Relaxed structures: Cmc21 Rb2S3(010) on Ibam Ba2ZnSb2(011)

2 cells of Rb2S3(010) on 2 of Ba2ZnSb2(011), with [100] along [100]; the film is strained by +3.4% and −3.5% in the plane and +0.6% along its normal. The learned potential PET-MAD placed the film on the substrate, for up to three pairs of terminations. DFT then relaxed up to 6 Å on each side of the interface, with the rest of the substrate held and the rest of the film rigid, and the same atoms of each slab alone.

The interface (32 Ba, 32 Rb, 48 S, 32 Sb and 16 Zn atoms), relaxed in r2SCAN+rVV10:
160
Lattice="7.2047 0 0 0 15.7941 0 0 0 60.48" pbc="T T F"
Sb 5.689 2.037 7.615
Sb 2.087 9.934 7.615
Ba 2.033 1.738 7.795
Ba 5.635 9.636 7.795
Zn 6.7 4.195 8.511
Zn 3.098 12.092 8.511
Ba 2.128 6.86 9.183
Ba 5.73 14.757 9.183
Sb 5.758 6.5 9.342
Sb 2.156 14.397 9.342
Sb 1.433 3.697 10.602
Sb 5.036 11.594 10.602
Ba 4.929 3.244 10.974
Ba 1.327 11.141 10.974
Zn 7.175 5.801 11.573
Zn 3.573 13.698 11.573
Ba 1.455 0.457 12.286
Ba 5.057 8.354 12.286
Sb 5.082 0.078 12.453
Sb 1.48 7.976 12.453
Sb 5.725 5.166 13.834
Sb 2.123 13.063 13.834
Ba 2.139 4.831 13.999
Ba 5.741 12.728 13.999
Zn 0 7.339 14.707
Zn 3.602 15.236 14.707
Ba 5.741 1.951 15.415
Ba 2.139 9.848 15.415
Sb 2.123 1.616 15.579
Sb 5.725 9.513 15.579
Sb 1.48 6.703 16.961
Sb 5.082 14.6 16.961
Ba 5.066 6.368 17.125
Ba 1.464 14.265 17.125
Zn 3.602 0.98 17.833
Zn 0 8.877 17.833
Ba 1.464 3.488 18.541
Ba 5.066 11.385 18.541
Sb 5.082 3.153 18.706
Sb 1.48 11.05 18.706
Sb 2.123 0.343 20.087
Sb 5.725 8.24 20.087
Ba 5.741 0.008 20.252
Ba 2.139 7.905 20.252
Zn 3.602 2.517 20.96
Zn 0 10.414 20.96
Ba 5.741 5.025 21.668
Ba 2.139 12.922 21.668
Sb 2.123 4.69 21.833
Sb 5.725 12.587 21.833
Sb 5.082 1.881 23.214
Sb 1.48 9.778 23.214
Ba 1.464 1.545 23.379
Ba 5.066 9.442 23.379
Zn 3.602 4.054 24.087
Zn 0 11.951 24.087
Ba 1.464 6.563 24.795
Ba 5.066 14.46 24.795
Sb 5.082 6.227 24.96
Sb 1.48 14.124 24.96
Sb 2.172 3.432 26.396
Sb 5.738 11.376 26.366
Ba 5.803 3.173 26.505
Ba 2.157 11.007 26.479
Zn 0.043 13.48 27.246
Zn 3.559 5.639 27.276
Ba 2.283 0.186 27.766
Sb 1.968 7.816 27.89
Ba 5.577 8.162 27.888
Sb 5.893 15.707 28.128
Sb 5.059 4.918 29.522
Sb 1.585 12.876 29.496
Ba 1.478 5.046 29.839
Ba 5.235 12.618 29.866
Zn 0.343 15.096 30.329
Ba 1.636 9.469 30.749
Sb 1.447 1.662 30.915
Ba 4.975 1.656 30.868
Zn 5.049 6.942 31.12
Sb 5.051 9.481 31.1
S 6.468 15.066 32.483
S 1.946 6.97 32.815
Rb 2.318 13.86 32.858
S 2.807 1.371 33.028
S 0.424 5.513 33.004
S 5.551 13.217 33.032
S 5.763 6.336 33.362
Rb 7.056 2.281 34.067
Rb 6.753 10.182 34.072
Rb 3.326 4.332 34.35
Rb 3.474 8.382 35.784
Rb 3.459 0.413 36.007
Rb 6.846 13.849 36.042
Rb 7.096 6.05 36.237
S 1.513 10.999 36.669
S 1.46 3.076 36.844
S 5.335 3.11 36.781
S 5.376 10.948 36.873
S 6.982 1.9 37.24
S 7.09 9.809 37.249
S 3.417 5.852 38.148
S 3.416 13.738 38.173
S 1.758 7.02 38.627
S 5.067 7.034 38.626
S 1.758 14.917 38.627
S 5.067 14.931 38.626
Rb 3.412 2.14 39.235
Rb 3.412 10.038 39.235
Rb 7.015 4.335 39.527
Rb 7.015 12.232 39.527
Rb 7.016 0.387 41.089
Rb 7.016 8.284 41.089
Rb 3.413 6.089 41.385
Rb 3.413 13.986 41.385
S 1.757 3.069 41.989
S 5.067 3.089 41.997
S 1.757 10.966 41.989
S 5.067 10.986 41.997
S 3.418 1.895 42.445
S 3.418 9.792 42.445
S 7.02 5.845 43.386
S 7.02 13.742 43.386
S 1.464 7.034 43.84
S 5.36 7.02 43.841
S 1.464 14.931 43.84
S 5.36 14.917 43.841
Rb 7.014 2.14 44.449
Rb 7.014 10.038 44.449
Rb 3.413 4.335 44.741
Rb 3.413 12.232 44.741
Rb 3.414 0.387 46.303
Rb 3.414 8.284 46.303
Rb 7.015 6.089 46.599
Rb 7.015 13.986 46.599
S 1.465 3.089 47.211
S 5.359 3.069 47.204
S 1.465 10.986 47.211
S 5.359 10.966 47.204
S 7.02 1.895 47.66
S 7.02 9.792 47.66
S 3.411 5.899 48.707
S 3.411 13.796 48.707
S 1.732 7.05 49.172
S 5.092 7.05 49.177
S 1.732 14.947 49.172
S 5.092 14.947 49.177
Rb 3.413 2.13 49.656
Rb 3.413 10.027 49.656
Rb 7.016 4.36 49.829
Rb 7.016 12.257 49.829
Rb 7.013 0.681 51.46
Rb 7.013 8.579 51.46
Rb 3.409 5.959 51.976
Rb 3.409 13.856 51.976
S 1.708 3.189 52.3
S 5.119 3.207 52.282
S 1.708 11.086 52.3
S 5.119 11.104 52.282
S 3.421 2.164 52.867
S 3.421 10.061 52.867

The strained slab of Cmc21 Rb2S3(010) alone (32 Rb and 48 S atoms), relaxed in r2SCAN+rVV10:
80
Lattice="7.2047 0 0 0 15.7941 0 0 0 33.6" pbc="T T F"
S 7.089 6.189 6.831
S 7.089 14.084 6.832
S 5.32 7.091 7.473
S 1.542 7.238 7.533
S 5.32 14.985 7.472
S 1.542 15.133 7.533
Rb 6.948 2.025 7.7
Rb 6.949 9.925 7.7
Rb 3.328 4.644 8.254
Rb 3.327 12.539 8.251
Rb 3.45 0.426 9.872
Rb 3.449 8.324 9.872
Rb 7.015 6.057 10.051
Rb 7.015 13.954 10.052
S 1.461 3.08 10.552
S 5.309 3.134 10.556
S 1.461 10.978 10.553
S 5.308 11.031 10.556
S 6.97 1.948 11.002
S 6.97 9.845 11.002
S 3.404 5.847 12.05
S 3.404 13.744 12.05
S 1.745 7.022 12.508
S 5.054 7.036 12.507
S 1.745 14.919 12.508
S 5.054 14.934 12.507
Rb 3.399 2.143 13.116
Rb 3.399 10.04 13.116
Rb 7.002 4.337 13.407
Rb 7.002 12.234 13.407
Rb 7.003 0.389 14.969
Rb 7.003 8.286 14.969
Rb 3.4 6.091 15.266
Rb 3.4 13.988 15.266
S 1.744 3.071 15.87
S 5.055 3.091 15.877
S 1.744 10.969 15.87
S 5.055 10.988 15.877
S 3.405 1.897 16.326
S 3.405 9.794 16.326
S 7.007 5.847 17.266
S 7.007 13.744 17.266
S 1.452 7.036 17.721
S 5.348 7.022 17.722
S 1.452 14.934 17.721
S 5.348 14.919 17.722
Rb 7.001 2.143 18.33
Rb 7.001 10.04 18.33
Rb 3.4 4.337 18.621
Rb 3.4 12.234 18.621
Rb 3.401 0.389 20.183
Rb 3.401 8.286 20.183
Rb 7.002 6.091 20.48
Rb 7.002 13.988 20.48
S 1.452 3.091 21.092
S 5.347 3.071 21.084
S 1.452 10.988 21.092
S 5.347 10.969 21.084
S 7.008 1.897 21.54
S 7.008 9.794 21.54
S 3.399 5.901 22.587
S 3.399 13.798 22.587
S 1.719 7.052 23.052
S 5.079 7.052 23.058
S 1.719 14.949 23.052
S 5.079 14.949 23.058
Rb 3.401 2.132 23.537
Rb 3.401 10.029 23.537
Rb 7.003 4.362 23.709
Rb 7.003 12.259 23.709
Rb 7 0.684 25.341
Rb 7 8.581 25.341
Rb 3.396 5.961 25.856
Rb 3.396 13.858 25.856
S 1.696 3.191 26.18
S 5.106 3.209 26.162
S 1.696 11.088 26.18
S 5.106 11.106 26.162
S 3.408 2.166 26.748
S 3.408 10.063 26.748

The interface (32 Ba, 32 Rb, 48 S, 32 Sb and 16 Zn atoms), relaxed in r2SCAN+rVV10:
160
Lattice="7.2047 0 0 0 15.7941 0 0 0 60.48" pbc="T T F"
Sb 5.689 2.037 7.673
Sb 2.087 9.934 7.673
Ba 2.033 1.738 7.853
Ba 5.635 9.636 7.853
Zn 6.7 4.195 8.57
Zn 3.098 12.092 8.57
Ba 2.128 6.86 9.241
Ba 5.73 14.757 9.241
Sb 5.758 6.5 9.4
Sb 2.156 14.397 9.4
Sb 1.433 3.697 10.66
Sb 5.036 11.594 10.66
Ba 4.929 3.244 11.032
Ba 1.327 11.141 11.032
Zn 7.175 5.801 11.631
Zn 3.573 13.698 11.631
Ba 1.455 0.457 12.344
Ba 5.057 8.354 12.344
Sb 5.082 0.078 12.511
Sb 1.48 7.976 12.511
Sb 5.725 5.166 13.892
Sb 2.123 13.063 13.892
Ba 2.139 4.831 14.057
Ba 5.741 12.728 14.057
Zn 0 7.339 14.765
Zn 3.602 15.236 14.765
Ba 5.741 1.951 15.473
Ba 2.139 9.848 15.473
Sb 2.123 1.616 15.637
Sb 5.725 9.513 15.637
Sb 1.48 6.703 17.019
Sb 5.082 14.6 17.019
Ba 5.066 6.368 17.183
Ba 1.464 14.265 17.183
Zn 3.602 0.98 17.891
Zn 0 8.877 17.891
Ba 1.464 3.488 18.599
Ba 5.066 11.385 18.599
Sb 5.082 3.153 18.764
Sb 1.48 11.05 18.764
Sb 2.123 0.343 20.145
Sb 5.725 8.24 20.145
Ba 5.741 0.008 20.31
Ba 2.139 7.905 20.31
Zn 3.602 2.517 21.018
Zn 0 10.414 21.018
Ba 5.741 5.025 21.726
Ba 2.139 12.922 21.726
Sb 2.123 4.69 21.891
Sb 5.725 12.587 21.891
Sb 5.082 1.881 23.272
Sb 1.48 9.778 23.272
Ba 1.464 1.545 23.437
Ba 5.066 9.442 23.437
Zn 3.602 4.054 24.145
Zn 0 11.951 24.145
Ba 1.464 6.563 24.853
Ba 5.066 14.46 24.853
Sb 5.082 6.227 25.018
Sb 1.48 14.124 25.018
Sb 2.127 3.428 26.353
Sb 5.702 11.384 26.371
Ba 5.743 3.113 26.555
Ba 2.119 10.975 26.65
Zn 3.632 5.635 27.278
Zn 0.022 13.539 27.318
Ba 2.296 0.259 27.842
Ba 5.838 8.188 27.808
Sb 2.005 7.677 28.133
Sb 5.771 15.705 28.209
Ba 1.491 4.541 29.53
Sb 5.031 5.018 29.584
Ba 4.98 12.58 29.605
Sb 1.343 12.839 29.647
Zn 3.779 7.319 30.101
Zn 0.39 15.214 30.251
Sb 4.847 9.487 30.855
Ba 5.325 1.956 31.146
Sb 1.656 1.456 31.155
Ba 1.236 9.807 31.518
Rb 4.411 7.711 33.831
Rb 0.456 13.509 33.811
Rb 0.521 5.025 33.905
Rb 3.526 15.619 33.929
S 5.881 2.246 34.283
S 2.353 10.429 34.377
S 6.244 10.482 34.492
S 0.677 9.221 34.716
S 1.989 2.441 35.075
S 0.309 1.231 35.156
S 4.151 5.207 35.982
S 4.093 13.038 35.975
S 5.874 6.321 36.423
S 2.492 6.422 36.364
S 5.751 14.239 36.388
S 2.392 14.135 36.525
Rb 4.195 9.443 36.985
Rb 4.32 1.467 37.058
Rb 0.544 11.511 37.245
Rb 0.554 3.778 37.561
Rb 0.571 7.617 38.901
Rb 0.571 15.514 38.901
Rb 4.173 5.422 39.197
Rb 4.173 13.319 39.197
S 2.517 2.402 39.801
S 5.827 2.422 39.809
S 2.517 10.299 39.801
S 5.827 10.319 39.809
S 4.178 1.228 40.258
S 4.178 9.125 40.258
S 0.575 5.178 41.198
S 0.575 13.075 41.198
S 2.224 6.367 41.653
S 6.12 6.353 41.653
S 2.224 14.264 41.653
S 6.12 14.25 41.653
Rb 0.569 1.474 42.262
Rb 0.569 9.371 42.262
Rb 4.173 3.668 42.553
Rb 4.173 11.565 42.553
Rb 4.173 7.617 44.115
Rb 4.173 15.514 44.115
Rb 0.57 5.422 44.412
Rb 0.57 13.319 44.412
S 2.225 2.422 45.023
S 6.119 2.402 45.016
S 2.225 10.319 45.023
S 6.119 10.299 45.016
S 0.576 1.228 45.472
S 0.576 9.125 45.472
S 4.178 5.178 46.412
S 4.178 13.075 46.412
S 2.518 6.353 46.867
S 5.827 6.367 46.867
S 2.518 14.25 46.867
S 5.827 14.264 46.867
Rb 4.171 1.474 47.476
Rb 4.171 9.371 47.476
Rb 0.57 3.668 47.767
Rb 0.57 11.565 47.767
Rb 0.574 7.575 49.337
Rb 0.574 15.472 49.337
Rb 4.178 5.447 49.595
Rb 4.178 13.344 49.595
S 2.489 2.406 50.286
S 5.849 2.406 50.288
S 2.489 10.303 50.286
S 5.849 10.303 50.288
S 4.167 1.238 50.736
S 4.167 9.135 50.736
S 0.566 5.196 51.681
S 0.566 13.093 51.681
S 2.242 6.367 52.092
S 6.097 6.371 52.098
S 2.242 14.264 52.092
S 6.097 14.268 52.098
Rb 0.573 1.217 52.684
Rb 0.573 9.114 52.684
Rb 4.173 3.864 52.805
Rb 4.173 11.761 52.805

The strained slab of Cmc21 Rb2S3(010) alone (32 Rb and 48 S atoms), relaxed in r2SCAN+rVV10:
80
Lattice="7.2047 0 0 0 15.7941 0 0 0 32" pbc="T T F"
Rb 4.174 15.695 6.549
Rb 4.176 7.8 6.552
Rb 0.578 5.165 6.653
Rb 0.581 13.065 6.655
S 2.252 2.423 7.245
S 6.106 2.422 7.232
S 6.106 10.323 7.236
S 2.252 10.321 7.251
S 0.575 1.239 7.65
S 0.574 9.139 7.655
S 4.178 5.171 8.632
S 4.177 13.07 8.633
S 2.498 6.349 9.068
S 5.86 6.348 9.064
S 2.499 14.25 9.068
S 5.86 14.247 9.063
Rb 4.189 1.49 9.734
Rb 4.19 9.385 9.735
Rb 0.58 3.617 9.985
Rb 0.58 11.519 9.988
Rb 0.581 7.617 11.568
Rb 0.581 15.514 11.568
Rb 4.182 5.422 11.864
Rb 4.182 13.319 11.864
S 2.526 2.403 12.468
S 5.837 2.422 12.476
S 2.526 10.3 12.468
S 5.837 10.319 12.476
S 4.187 1.228 12.924
S 4.187 9.126 12.924
S 0.585 5.178 13.864
S 0.585 13.075 13.864
S 2.234 6.367 14.319
S 6.13 6.353 14.32
S 2.234 14.265 14.319
S 6.13 14.25 14.32
Rb 0.579 1.474 14.928
Rb 0.579 9.371 14.928
Rb 4.182 3.668 15.22
Rb 4.182 11.565 15.22
Rb 4.183 7.617 16.782
Rb 4.183 15.514 16.782
Rb 0.58 5.422 17.078
Rb 0.58 13.319 17.078
S 2.234 2.422 17.69
S 6.129 2.403 17.682
S 2.234 10.319 17.69
S 6.129 10.3 17.682
S 0.585 1.228 18.138
S 0.585 9.126 18.138
S 4.187 5.178 19.078
S 4.187 13.075 19.078
S 2.527 6.353 19.534
S 5.836 6.367 19.533
S 2.527 14.25 19.534
S 5.836 14.265 19.533
Rb 4.181 1.474 20.142
Rb 4.181 9.371 20.142
Rb 0.58 3.668 20.434
Rb 0.58 11.565 20.434
Rb 0.583 7.575 22.003
Rb 0.583 15.472 22.003
Rb 4.188 5.447 22.262
Rb 4.188 13.345 22.262
S 2.498 2.406 22.953
S 5.858 2.406 22.955
S 2.498 10.303 22.953
S 5.858 10.303 22.955
S 4.177 1.238 23.402
S 4.177 9.135 23.402
S 0.575 5.196 24.347
S 0.575 13.093 24.347
S 2.251 6.367 24.759
S 6.107 6.371 24.765
S 2.251 14.264 24.759
S 6.107 14.268 24.765
Rb 0.583 1.217 25.351
Rb 0.583 9.114 25.351
Rb 4.183 3.864 25.471
Rb 4.183 11.761 25.471
